Relaxed structures: Pnma BaCO3(001) on R-3 SbI3(0001)

4 cells of BaCO3(001) on 3 of SbI3(0001), with [100] along [10-10]; the film is strained by +4.7% and +2.6% in the plane and −3.7% along its normal. The learned potential PET-MAD placed the film on the substrate, for up to three pairs of terminations. DFT then relaxed up to 6 Å on each side of the interface, with the rest of the substrate held and the rest of the film rigid, and the same atoms of each slab alone.

The interface (40 Ba, 40 C, 54 I, 120 O and 18 Sb atoms), relaxed in r2SCAN+rVV10:
272
Lattice="0 12.8717 0 -11.1472 -6.4359 0 0 0 53.76" pbc="T T F"
I -9.929 -4.277 6.726
I -6.166 -2.128 6.724
I -9.903 -0.027 6.726
I -2.471 -0.027 6.726
I -6.214 2.159 6.726
I -9.882 4.308 6.724
I -2.451 4.308 6.724
I -6.187 6.409 6.726
I -2.498 8.595 6.726
Sb -11.143 -2.141 8.467
Sb -3.711 -2.141 8.467
Sb -7.426 0.001 8.506
Sb -7.427 4.295 8.467
Sb -11.142 6.437 8.506
Sb -3.71 6.437 8.506
I -8.668 -2.115 10.249
I -4.952 4.321 10.249
I -1.236 10.757 10.249
I -4.978 -0.016 10.255
I -8.637 2.13 10.252
I -1.205 2.13 10.252
I -8.693 6.42 10.255
I -1.262 6.42 10.255
I -4.921 8.566 10.252
I -9.871 -4.271 13.59
I -6.195 -2.187 13.59
I -9.944 0.023 13.59
I -2.512 0.023 13.59
I -6.156 2.164 13.59
I -9.911 4.249 13.59
I -2.479 4.249 13.59
I -6.228 6.458 13.59
I -2.44 8.6 13.59
Sb -7.431 -4.291 15.333
Sb -3.716 2.145 15.333
Sb 0 8.581 15.333
Sb -3.716 -2.145 15.394
Sb -7.431 4.291 15.394
Sb 0 4.291 15.394
I -8.707 -2.164 17.137
I -4.919 -0.023 17.137
I -8.668 2.187 17.137
I -1.237 2.187 17.137
I -4.992 4.271 17.137
I -8.635 6.413 17.137
I -1.203 6.413 17.137
I -4.952 8.623 17.137
I -1.276 10.707 17.137
I -9.935 -4.348 20.542
I -6.255 -2.156 20.459
I -9.896 0.002 20.462
I -2.464 0.02 20.522
I -6.179 2.107 20.543
I -10.034 4.293 20.462
I -2.509 4.31 20.521
I -6.169 6.48 20.461
I -2.515 8.557 20.537
Sb -7.526 -0.025 22.199
Sb -7.407 8.564 22.233
Sb -0.06 -0.036 22.285
Sb -3.716 6.394 22.297
Sb -0.085 8.624 22.293
Sb -3.711 2.136 22.371
I -8.545 6.241 23.806
I -4.963 -0.027 23.953
I -8.663 2.146 23.986
I -1.27 6.453 24.03
I -8.666 -2.185 24.066
I -5.002 8.539 24.084
I -1.297 2.002 24.208
I -4.845 4.255 24.198
I -1.078 10.648 24.177
O -6.211 -0.603 26.999
O -0.612 5.793 27.002
O -6.222 5.856 26.973
O -0.638 12.328 26.987
Ba -9 0.355 27.213
Ba -3.437 0.43 27.221
Ba -3.44 6.824 27.19
Ba -9.01 6.886 27.262
O -10.675 -4.096 27.935
O -7.326 -4.124 27.927
O -10.66 2.268 27.912
O -7.355 2.266 27.923
O -5.101 2.304 27.929
O -1.78 2.316 27.927
O -1.768 8.712 27.882
O -5.072 8.718 27.954
C -6.22 5.655 28.225
C -0.65 12.106 28.236
C -6.21 -0.79 28.252
C -0.638 5.634 28.259
C -6.232 2.365 28.548
C -0.648 8.788 28.519
C -0.657 2.395 28.556
C -6.207 8.81 28.563
O -10.678 -0.854 28.949
O -7.329 -0.862 28.922
O -5.091 -0.845 28.923
O -1.774 -0.85 28.893
O -10.685 5.592 28.915
O -7.338 5.581 28.897
O -5.101 5.585 28.895
O -1.769 5.586 28.907
Ba -8.992 -2.886 29.829
O -6.238 2.536 29.834
O -0.663 2.538 29.844
Ba -9.008 3.532 29.804
Ba -3.438 3.548 29.818
O -6.22 8.974 29.849
O -0.665 8.959 29.805
Ba -3.418 9.972 29.811
O -9.043 -5.176 31.307
Ba -6.233 0.221 31.271
Ba -0.666 0.221 31.272
O -9.043 1.262 31.307
O -3.469 1.262 31.307
Ba -6.232 6.652 31.266
Ba -0.665 6.66 31.272
O -3.468 7.694 31.308
O -10.149 -2.02 32.133
O -4.575 -2.02 32.133
O -7.933 -1.69 32.148
O -10.149 4.416 32.133
O -4.575 4.416 32.133
O -7.933 4.746 32.148
O -2.359 4.746 32.148
O -2.359 11.181 32.148
C -9.044 -5.087 32.588
C -9.044 1.349 32.588
C -3.47 1.349 32.588
C -3.47 7.785 32.588
C -9.042 -1.868 32.797
C -3.469 -1.868 32.797
C -9.042 4.568 32.797
C -3.469 4.568 32.797
O -7.934 1.527 33.237
O -2.36 1.527 33.237
O -7.934 7.963 33.237
O -2.36 7.963 33.237
O -10.151 -5.237 33.253
O -10.151 1.199 33.253
O -4.577 1.199 33.253
O -4.577 7.635 33.253
Ba -6.238 -2.995 34.093
O -9.042 -1.938 34.083
O -3.468 -1.938 34.083
Ba -6.238 3.441 34.093
Ba -0.664 3.441 34.093
O -9.042 4.498 34.083
O -3.468 4.498 34.083
Ba -0.664 9.877 34.093
O -6.194 -0.735 35.592
Ba -9.007 0.318 35.585
Ba -3.433 0.318 35.585
O -6.194 5.7 35.592
O -0.621 5.7 35.592
Ba -9.007 6.754 35.585
Ba -3.433 6.754 35.585
O -0.621 12.136 35.592
O -7.308 -4.206 36.443
O -10.666 -3.87 36.422
O -7.308 2.23 36.443
O -1.734 2.23 36.443
O -10.666 2.566 36.422
O -5.093 2.566 36.422
O -1.734 8.666 36.443
O -5.093 9.002 36.422
C -6.196 -0.807 36.878
C -6.196 5.628 36.878
C -0.623 5.628 36.878
C -0.623 12.064 36.878
C -6.198 2.412 37.088
C -0.624 2.412 37.088
C -6.198 8.847 37.088
C -0.624 8.847 37.088
O -7.308 -0.986 37.524
O -1.734 -0.986 37.524
O -10.666 -0.658 37.548
O -5.093 -0.658 37.548
O -7.308 5.449 37.524
O -1.734 5.449 37.524
O -10.666 5.778 37.548
O -5.093 5.778 37.548
Ba -9.004 -2.897 38.384
O -6.197 2.482 38.375
O -0.624 2.482 38.375
Ba -9.004 3.539 38.384
Ba -3.431 3.539 38.384
O -6.197 8.917 38.375
O -0.624 8.918 38.375
Ba -3.431 9.975 38.384
O -9.043 -5.155 39.885
Ba -6.237 0.223 39.878
Ba -0.664 0.223 39.878
O -9.043 1.281 39.885
O -3.469 1.281 39.885
Ba -6.237 6.658 39.878
Ba -0.664 6.658 39.878
O -3.469 7.717 39.885
O -10.149 -2.02 40.717
O -4.575 -2.02 40.717
O -7.933 -1.69 40.733
O -10.149 4.416 40.717
O -4.575 4.416 40.717
O -7.933 4.746 40.733
O -2.359 4.746 40.733
O -2.359 11.181 40.733
C -9.044 -5.087 41.173
C -9.044 1.349 41.173
C -3.47 1.349 41.173
C -3.47 7.785 41.173
C -9.042 -1.868 41.382
C -3.469 -1.868 41.382
C -9.042 4.568 41.382
C -3.469 4.568 41.382
O -10.151 -5.237 41.838
O -10.151 1.199 41.838
O -4.577 1.199 41.838
O -7.934 1.527 41.822
O -2.36 1.527 41.822
O -4.577 7.635 41.838
O -7.934 7.963 41.822
O -2.36 7.963 41.822
Ba -6.233 -2.996 42.694
O -9.042 -1.953 42.663
O -3.468 -1.953 42.663
Ba -6.233 3.439 42.694
Ba -0.66 3.439 42.694
O -9.042 4.483 42.663
O -3.468 4.483 42.663
Ba -0.66 9.875 42.694
O -6.235 -0.667 44.118
Ba -9.002 0.322 44.142
Ba -3.428 0.322 44.142
O -6.235 5.769 44.118
O -0.662 5.769 44.118
Ba -9.002 6.758 44.142
Ba -3.428 6.758 44.142
O -0.662 12.205 44.118
O -10.676 -4.062 45.077
O -7.337 -4.07 45.095
O -10.676 2.373 45.077
O -7.337 2.366 45.095
O -5.102 2.373 45.077
O -1.763 2.366 45.095
O -5.102 8.809 45.077
O -1.763 8.802 45.095
C -6.226 -0.856 45.399
C -6.226 5.58 45.399
C -0.653 5.58 45.399
C -0.653 12.016 45.399
C -6.215 2.448 45.758
C -0.641 2.448 45.758
C -6.215 8.884 45.758
C -0.641 8.884 45.758
O -10.668 -0.946 46.012
O -7.347 -0.944 46.03
O -5.095 -0.945 46.012
O -1.774 -0.944 46.03
O -10.668 5.49 46.012
O -7.347 5.492 46.03
O -5.095 5.49 46.012
O -1.774 5.492 46.03
Ba -9.008 -2.813 46.741
Ba -9.008 3.623 46.741
Ba -3.435 3.623 46.741
Ba -3.435 10.059 46.741
O -6.205 2.663 47.004
O -0.631 2.663 47.004
O -6.205 9.099 47.004
O -0.631 9.099 47.004

The strained slab of Pnma BaCO3(001) alone (40 Ba, 40 C and 120 O atoms), relaxed in r2SCAN+rVV10:
200
Lattice="0 12.8717 0 -11.1472 -6.4359 0 0 0 33.6" pbc="T T F"
O -6.208 -0.549 6.788
O -6.208 5.888 6.788
O -0.634 5.887 6.788
O -0.634 12.323 6.788
Ba -9.009 0.414 7.031
Ba -3.435 0.414 7.031
Ba -9.009 6.851 7.031
Ba -3.435 6.85 7.031
O -7.343 -4.154 7.755
O -10.663 -4.15 7.774
O -10.662 2.286 7.774
O -7.344 2.281 7.755
O -5.089 2.285 7.775
O -1.77 2.281 7.755
O -5.089 8.722 7.774
O -1.77 8.717 7.755
C -6.216 -0.762 8.037
C -6.216 5.675 8.036
C -0.642 5.675 8.037
C -0.642 12.11 8.036
C -6.222 2.369 8.386
C -0.649 2.37 8.386
C -6.222 8.807 8.386
C -0.648 8.806 8.386
O -10.674 -0.838 8.714
O -7.339 -0.842 8.7
O -5.1 -0.838 8.715
O -1.765 -0.842 8.7
O -10.674 5.598 8.714
O -7.339 5.594 8.7
O -5.101 5.598 8.714
O -1.766 5.594 8.7
Ba -8.998 -2.885 9.64
Ba -8.998 3.551 9.64
Ba -3.424 3.551 9.64
Ba -3.424 9.987 9.64
O -6.233 2.552 9.67
O -0.66 2.552 9.669
O -6.233 8.988 9.669
O -0.66 8.988 9.669
O -9.038 -5.17 11.124
Ba -6.231 0.224 11.086
Ba -0.658 0.224 11.086
O -9.038 1.266 11.124
O -3.465 1.265 11.124
Ba -6.231 6.66 11.086
Ba -0.658 6.66 11.086
O -3.464 7.701 11.124
O -10.145 -2.014 11.95
O -4.571 -2.014 11.95
O -10.145 4.422 11.95
O -4.571 4.422 11.95
O -7.929 -1.684 11.965
O -7.929 4.752 11.965
O -2.355 4.752 11.965
O -2.355 11.187 11.965
C -9.04 -5.081 12.405
C -9.04 1.355 12.405
C -3.466 1.355 12.405
C -3.466 7.791 12.405
C -9.038 -1.862 12.615
C -3.464 -1.862 12.615
C -9.038 4.574 12.615
C -3.464 4.574 12.615
O -10.147 -5.231 13.071
O -10.147 1.205 13.071
O -4.573 1.205 13.071
O -7.93 1.533 13.055
O -2.356 1.533 13.055
O -4.573 7.641 13.071
O -7.93 7.969 13.055
O -2.356 7.969 13.055
Ba -6.233 -2.989 13.91
O -9.037 -1.932 13.9
O -3.464 -1.932 13.9
Ba -6.233 3.447 13.91
Ba -0.66 3.447 13.91
O -9.037 4.504 13.9
O -3.464 4.504 13.9
Ba -0.66 9.882 13.91
O -6.19 -0.73 15.409
Ba -9.002 0.324 15.403
Ba -3.429 0.324 15.403
O -6.19 5.706 15.409
O -0.616 5.706 15.409
Ba -9.002 6.76 15.403
Ba -3.429 6.76 15.403
O -0.616 12.142 15.409
O -10.662 -3.864 16.24
O -10.662 2.572 16.24
O -5.088 2.572 16.24
O -5.088 9.008 16.24
O -7.304 -4.2 16.26
O -7.304 2.236 16.26
O -1.73 2.236 16.26
O -1.73 8.671 16.26
C -6.192 -0.802 16.695
C -6.192 5.634 16.695
C -0.618 5.634 16.695
C -0.618 12.07 16.695
C -6.193 2.417 16.905
C -0.62 2.417 16.905
C -6.193 8.853 16.905
C -0.62 8.853 16.905
O -7.303 -0.981 17.341
O -1.73 -0.98 17.341
O -7.303 5.455 17.341
O -1.73 5.455 17.341
O -10.662 -0.652 17.366
O -5.088 -0.652 17.366
O -10.662 5.784 17.366
O -5.088 5.784 17.366
Ba -9 -2.891 18.202
O -6.193 2.487 18.192
O -0.619 2.487 18.192
Ba -9 3.545 18.202
Ba -3.426 3.545 18.202
O -6.193 8.923 18.192
O -0.619 8.923 18.192
Ba -3.426 9.98 18.202
O -9.039 -5.149 19.702
Ba -6.233 0.229 19.696
Ba -0.659 0.228 19.696
O -9.039 1.287 19.702
O -3.465 1.287 19.702
Ba -6.233 6.664 19.696
Ba -0.659 6.664 19.696
O -3.465 7.723 19.702
O -10.145 -2.014 20.535
O -4.571 -2.014 20.535
O -10.145 4.422 20.535
O -4.571 4.422 20.535
O -7.929 -1.684 20.55
O -7.929 4.752 20.55
O -2.355 4.752 20.55
O -2.355 11.187 20.55
C -9.04 -5.081 20.99
C -9.04 1.355 20.99
C -3.466 1.355 20.99
C -3.466 7.791 20.99
C -9.038 -1.862 21.2
C -3.464 -1.862 21.2
C -9.038 4.574 21.2
C -3.464 4.574 21.2
O -7.93 1.533 21.639
O -2.356 1.533 21.639
O -7.93 7.969 21.639
O -2.356 7.969 21.639
O -10.147 -5.231 21.655
O -10.147 1.205 21.655
O -4.573 1.205 21.655
O -4.573 7.641 21.655
Ba -6.229 -2.991 22.511
O -9.037 -1.947 22.48
O -3.464 -1.947 22.48
Ba -6.229 3.445 22.511
Ba -0.655 3.445 22.511
O -9.037 4.489 22.48
O -3.464 4.488 22.48
Ba -0.655 9.881 22.511
O -6.231 -0.661 23.936
O -6.231 5.775 23.936
O -0.657 5.775 23.936
O -0.657 12.211 23.936
Ba -8.997 0.328 23.959
Ba -3.424 0.328 23.959
Ba -8.997 6.764 23.959
Ba -3.424 6.764 23.959
O -10.672 -4.056 24.895
O -7.333 -4.064 24.912
O -10.672 2.379 24.895
O -7.333 2.372 24.912
O -5.098 2.379 24.895
O -1.759 2.372 24.912
O -5.098 8.815 24.895
O -1.759 8.808 24.912
C -6.222 -0.85 25.216
C -6.222 5.586 25.216
C -0.648 5.586 25.216
C -0.648 12.021 25.216
C -6.211 2.454 25.575
C -0.637 2.454 25.575
C -6.211 8.89 25.575
C -0.637 8.89 25.575
O -10.664 -0.94 25.829
O -7.343 -0.938 25.847
O -5.09 -0.94 25.829
O -1.769 -0.938 25.847
O -10.664 5.496 25.829
O -7.343 5.498 25.847
O -5.09 5.496 25.829
O -1.769 5.498 25.847
Ba -9.004 -2.807 26.559
Ba -9.004 3.629 26.559
Ba -3.43 3.629 26.559
Ba -3.43 10.065 26.559
O -6.201 2.669 26.821
O -0.627 2.669 26.821
O -6.201 9.105 26.821
O -0.627 9.105 26.821
